Relaxed structures from a DFT study of CH4 adsorbed on Al/Ni-terminated NiAl(110) precovered with 12.8 Al per nm²

They can include metastable forms and reference structures, such as a clean host or a free molecule. Learned potentials proposed many of the starting structures, and made any amorphous part.

A slab (Al44CH4Ni32), relaxed in rev-vdW-DF2 with the first 32 atoms held:
81
Lattice="9.9787 0 0 -3.3262 9.408 0 0 0 25" pbc="T T F"
Ni 0 0 6
Al 2.495 0 6
Ni 4.989 0 6
Al 7.484 0 6
Al -0.832 2.352 6
Ni 1.663 2.352 6
Al 4.158 2.352 6
Ni 6.652 2.352 6
Ni -1.663 4.704 6
Al 0.832 4.704 6
Ni 3.326 4.704 6
Al 5.821 4.704 6
Al -2.495 7.056 6
Ni 0 7.056 6
Al 2.495 7.056 6
Ni 4.989 7.056 6
Al 0.832 1.176 8.037
Ni 3.326 1.176 8.037
Al 5.821 1.176 8.037
Ni 8.316 1.176 8.037
Ni 0 3.528 8.037
Al 2.495 3.528 8.037
Ni 4.989 3.528 8.037
Al 7.484 3.528 8.037
Al -0.832 5.88 8.037
Ni 1.663 5.88 8.037
Al 4.158 5.88 8.037
Ni 6.653 5.88 8.037
Ni -1.663 8.232 8.037
Al 0.832 8.232 8.037
Ni 3.326 8.232 8.037
Al 5.821 8.232 8.037
Ni 0.001 0 10.072
Ni 4.99 0 10.07
Al 7.494 0.013 10.056
Al 9.139 2.339 10.056
Ni 1.664 2.352 10.07
Al 4.168 2.365 10.056
Ni 6.653 2.352 10.072
Ni -1.663 4.704 10.07
Al 0.841 4.716 10.056
Ni 3.327 4.703 10.072
Al 5.812 4.691 10.057
Al 2.486 7.043 10.056
Al -2.485 7.068 10.057
Ni 0 7.055 10.072
Ni 4.99 7.055 10.069
Al -0.84 9.395 10.056
Ni 3.327 1.175 12.035
Ni 0.001 3.527 12.036
Ni 6.654 5.88 12.036
Ni 3.327 8.231 12.033
Al 0.834 1.178 12.122
Al 5.82 1.173 12.121
Ni 8.317 1.176 12.11
Al 2.494 3.525 12.122
Ni 4.99 3.527 12.112
Al 7.487 3.53 12.122
Al -0.832 5.877 12.122
Ni 1.664 5.879 12.11
Al 4.161 5.882 12.121
Ni -1.662 8.232 12.111
Al 0.834 8.234 12.121
Al 5.82 8.229 12.121
Al 2.571 0.107 14.13
Al 4.082 2.243 14.13
Al -0.755 2.459 14.13
Al 0.757 4.596 14.13
Al 5.899 4.812 14.131
Al 7.409 6.948 14.13
Al 2.573 7.162 14.126
Al 4.083 9.299 14.126
Al 0 -0.001 14.688
Al 6.652 2.35 14.686
Al 3.328 4.704 14.688
Al 0.003 7.056 14.687
H 4.742 0.185 17.105
H 2.83 8.598 17.562
C 1.97 9.16 17.948
H 1.314 8.486 18.511
H 5.648 0.554 18.608

A slab (Al44CH4Ni32), relaxed in rev-vdW-DF2 with the first 32 atoms held:
81
Lattice="9.9787 0 0 -3.3262 9.408 0 0 0 25" pbc="T T F"
Ni 0 0 6
Al 2.495 0 6
Ni 4.989 0 6
Al 7.484 0 6
Al -0.832 2.352 6
Ni 1.663 2.352 6
Al 4.158 2.352 6
Ni 6.652 2.352 6
Ni -1.663 4.704 6
Al 0.832 4.704 6
Ni 3.326 4.704 6
Al 5.821 4.704 6
Al -2.495 7.056 6
Ni 0 7.056 6
Al 2.495 7.056 6
Ni 4.989 7.056 6
Al 0.832 1.176 8.037
Ni 3.326 1.176 8.037
Al 5.821 1.176 8.037
Ni 8.316 1.176 8.037
Ni 0 3.528 8.037
Al 2.495 3.528 8.037
Ni 4.989 3.528 8.037
Al 7.484 3.528 8.037
Al -0.832 5.88 8.037
Ni 1.663 5.88 8.037
Al 4.158 5.88 8.037
Ni 6.653 5.88 8.037
Ni -1.663 8.232 8.037
Al 0.832 8.232 8.037
Ni 3.326 8.232 8.037
Al 5.821 8.232 8.037
Ni 0 0 10.072
Ni 4.989 0 10.07
Al 7.493 0.013 10.056
Al 9.138 2.339 10.056
Ni 1.663 2.352 10.07
Al 4.167 2.365 10.056
Ni 6.652 2.352 10.072
Ni -1.663 4.704 10.069
Al 0.841 4.717 10.056
Ni 3.326 4.705 10.071
Al 5.812 4.692 10.056
Al 2.486 7.044 10.056
Al -2.486 7.069 10.057
Ni 0 7.056 10.072
Ni 4.989 7.056 10.07
Al -0.841 9.395 10.056
Ni 3.327 1.176 12.034
Ni 0 3.528 12.033
Ni 6.652 5.88 12.036
Ni 3.326 8.232 12.036
Al 0.834 1.179 12.121
Al 5.819 1.173 12.122
Ni 8.315 1.176 12.11
Al 2.493 3.525 12.121
Ni 4.989 3.528 12.11
Al 7.486 3.531 12.121
Al -0.834 5.878 12.121
Ni 1.663 5.881 12.109
Al 4.16 5.883 12.122
Ni -1.663 8.233 12.113
Al 0.833 8.235 12.122
Al 5.819 8.23 12.122
Al 2.572 0.109 14.13
Al 4.083 2.245 14.129
Al -0.755 2.461 14.127
Al 0.755 4.598 14.127
Al 5.897 4.811 14.13
Al 7.407 6.948 14.131
Al 2.57 7.164 14.13
Al 4.082 9.3 14.13
Al 0.001 0.002 14.687
Al 6.654 2.352 14.688
Al 3.325 4.703 14.684
Al -0.001 7.056 14.688
H 1.966 2.198 17.148
H 0.517 3.139 17.613
C 1.487 2.761 17.96
H 2.126 3.605 18.246
H 1.339 2.104 18.825

A slab (Al44CH4Ni32), relaxed in rev-vdW-DF2 with the first 32 atoms held:
81
Lattice="9.9787 0 0 -3.3262 9.408 0 0 0 25" pbc="T T F"
Ni 0 0 6
Al 2.495 0 6
Ni 4.989 0 6
Al 7.484 0 6
Al -0.832 2.352 6
Ni 1.663 2.352 6
Al 4.158 2.352 6
Ni 6.652 2.352 6
Ni -1.663 4.704 6
Al 0.832 4.704 6
Ni 3.326 4.704 6
Al 5.821 4.704 6
Al -2.495 7.056 6
Ni 0 7.056 6
Al 2.495 7.056 6
Ni 4.989 7.056 6
Al 0.832 1.176 8.037
Ni 3.326 1.176 8.037
Al 5.821 1.176 8.037
Ni 8.316 1.176 8.037
Ni 0 3.528 8.037
Al 2.495 3.528 8.037
Ni 4.989 3.528 8.037
Al 7.484 3.528 8.037
Al -0.832 5.88 8.037
Ni 1.663 5.88 8.037
Al 4.158 5.88 8.037
Ni 6.653 5.88 8.037
Ni -1.663 8.232 8.037
Al 0.832 8.232 8.037
Ni 3.326 8.232 8.037
Al 5.821 8.232 8.037
Ni 0 0 10.072
Ni 4.989 0 10.07
Al 7.493 0.013 10.057
Al 9.138 2.339 10.056
Ni 1.663 2.352 10.069
Al 4.167 2.365 10.057
Ni 6.652 2.352 10.072
Ni -1.663 4.704 10.07
Al 0.841 4.717 10.056
Ni 3.326 4.704 10.072
Al 5.812 4.691 10.057
Al 2.486 7.044 10.056
Al -2.486 7.069 10.056
Ni 0 7.056 10.071
Ni 4.989 7.056 10.069
Al -0.84 9.396 10.056
Ni 3.326 1.175 12.036
Ni 0.001 3.528 12.034
Ni 6.653 5.881 12.034
Ni 3.326 8.231 12.036
Al 0.833 1.179 12.121
Al 5.819 1.173 12.121
Ni 8.315 1.176 12.113
Al 2.493 3.525 12.121
Ni 4.99 3.528 12.113
Al 7.487 3.531 12.121
Al -0.833 5.877 12.12
Ni 1.664 5.88 12.108
Al 4.16 5.882 12.121
Ni -1.663 8.232 12.109
Al 0.834 8.234 12.121
Al 5.819 8.229 12.121
Al 2.569 0.106 14.13
Al 4.08 2.241 14.131
Al -0.753 2.462 14.13
Al 0.758 4.597 14.127
Al 5.899 4.814 14.131
Al 7.408 6.95 14.128
Al 2.571 7.161 14.13
Al 4.08 9.298 14.131
Al 9.976 0.002 14.688
Al 6.653 2.352 14.681
Al 3.329 4.702 14.688
Al 0 7.055 14.684
H 8.282 4.51 17.038
C -1.356 4.999 17.959
H -0.26 5.004 17.983
H -1.73 6.031 17.98
H 8.239 4.454 18.83

A slab (Al44CH4Ni32), relaxed in rev-vdW-DF2 with the first 32 atoms held:
81
Lattice="9.9787 0 0 -3.3262 9.408 0 0 0 25" pbc="T T F"
Ni 0 0 6
Al 2.495 0 6
Ni 4.989 0 6
Al 7.484 0 6
Al -0.832 2.352 6
Ni 1.663 2.352 6
Al 4.158 2.352 6
Ni 6.652 2.352 6
Ni -1.663 4.704 6
Al 0.832 4.704 6
Ni 3.326 4.704 6
Al 5.821 4.704 6
Al -2.495 7.056 6
Ni 0 7.056 6
Al 2.495 7.056 6
Ni 4.989 7.056 6
Al 0.832 1.176 8.037
Ni 3.326 1.176 8.037
Al 5.821 1.176 8.037
Ni 8.316 1.176 8.037
Ni 0 3.528 8.037
Al 2.495 3.528 8.037
Ni 4.989 3.528 8.037
Al 7.484 3.528 8.037
Al -0.832 5.88 8.037
Ni 1.663 5.88 8.037
Al 4.158 5.88 8.037
Ni 6.653 5.88 8.037
Ni -1.663 8.232 8.037
Al 0.832 8.232 8.037
Ni 3.326 8.232 8.037
Al 5.821 8.232 8.037
Ni 0 0 10.072
Ni 4.99 0 10.069
Al 7.493 0.013 10.056
Al 9.138 2.339 10.056
Ni 1.663 2.352 10.07
Al 4.167 2.365 10.056
Ni 6.652 2.352 10.072
Ni -1.663 4.704 10.069
Al 0.841 4.717 10.056
Ni 3.327 4.704 10.072
Al 5.812 4.691 10.057
Al 2.486 7.044 10.056
Al -2.486 7.069 10.056
Ni 0 7.056 10.072
Ni 4.99 7.056 10.071
Al -0.841 9.395 10.056
Ni 3.327 1.176 12.034
Ni 0 3.528 12.033
Ni 6.653 5.88 12.036
Ni 3.326 8.232 12.036
Al 0.834 1.179 12.121
Al 5.819 1.173 12.121
Ni 8.316 1.176 12.111
Al 2.493 3.525 12.121
Ni 4.99 3.528 12.111
Al 7.486 3.531 12.121
Al -0.833 5.877 12.121
Ni 1.663 5.88 12.11
Al 4.16 5.883 12.122
Ni -1.663 8.232 12.11
Al 0.834 8.235 12.121
Al 5.819 8.23 12.122
Al 2.572 0.107 14.128
Al 4.082 2.243 14.129
Al -0.755 2.461 14.128
Al 0.756 4.597 14.128
Al 5.897 4.812 14.13
Al 7.408 6.949 14.13
Al 2.571 7.163 14.13
Al 4.082 9.3 14.13
Al 0.001 0.002 14.687
Al 6.653 2.352 14.687
Al 3.326 4.702 14.687
Al 0 7.056 14.688
H 2.155 2.044 17.172
H 0.722 3.06 17.508
C 1.471 2.394 17.955
H 0.968 1.533 18.413
H 2.036 2.937 18.721

A slab (Al44CH4Ni32), relaxed in rev-vdW-DF2 with the first 32 atoms held:
81
Lattice="9.9787 0 0 -3.3262 9.408 0 0 0 25" pbc="T T F"
Ni 0 0 6
Al 2.495 0 6
Ni 4.989 0 6
Al 7.484 0 6
Al -0.832 2.352 6
Ni 1.663 2.352 6
Al 4.158 2.352 6
Ni 6.652 2.352 6
Ni -1.663 4.704 6
Al 0.832 4.704 6
Ni 3.326 4.704 6
Al 5.821 4.704 6
Al -2.495 7.056 6
Ni 0 7.056 6
Al 2.495 7.056 6
Ni 4.989 7.056 6
Al 0.832 1.176 8.037
Ni 3.326 1.176 8.037
Al 5.821 1.176 8.037
Ni 8.316 1.176 8.037
Ni 0 3.528 8.037
Al 2.495 3.528 8.037
Ni 4.989 3.528 8.037
Al 7.484 3.528 8.037
Al -0.832 5.88 8.037
Ni 1.663 5.88 8.037
Al 4.158 5.88 8.037
Ni 6.653 5.88 8.037
Ni -1.663 8.232 8.037
Al 0.832 8.232 8.037
Ni 3.326 8.232 8.037
Al 5.821 8.232 8.037
Ni 0 0 10.072
Ni 4.99 0 10.07
Al 7.493 0.013 10.056
Al 9.138 2.339 10.057
Ni 1.663 2.352 10.069
Al 4.167 2.365 10.056
Ni 6.653 2.352 10.072
Ni -1.663 4.704 10.07
Al 0.841 4.716 10.056
Ni 3.326 4.704 10.072
Al 5.812 4.691 10.056
Al 2.486 7.043 10.056
Al -2.486 7.068 10.056
Ni 0 7.056 10.072
Ni 4.99 7.056 10.069
Al -0.841 9.395 10.056
Ni 3.326 1.176 12.033
Ni 0 3.528 12.036
Ni 6.653 5.88 12.036
Ni 3.327 8.232 12.034
Al 0.834 1.179 12.121
Al 5.819 1.173 12.121
Ni 8.316 1.176 12.111
Al 2.493 3.525 12.121
Ni 4.99 3.528 12.111
Al 7.486 3.53 12.122
Al -0.833 5.877 12.122
Ni 1.663 5.88 12.11
Al 4.16 5.883 12.121
Ni -1.663 8.232 12.11
Al 0.834 8.235 12.121
Al 5.819 8.229 12.121
Al 2.57 0.108 14.127
Al 4.081 2.244 14.128
Al -0.756 2.46 14.131
Al 0.756 4.597 14.13
Al 5.898 4.811 14.13
Al 7.408 6.949 14.13
Al 2.572 7.163 14.128
Al 4.082 9.299 14.129
Al 0 0.001 14.688
Al 6.652 2.35 14.687
Al 3.327 4.703 14.688
Al 0.001 7.057 14.686
H 2.171 9.06 17.198
H 4.034 0.643 17.473
C 1.433 9.378 17.946
H 0.911 8.498 18.343
H 5.268 0.492 18.765
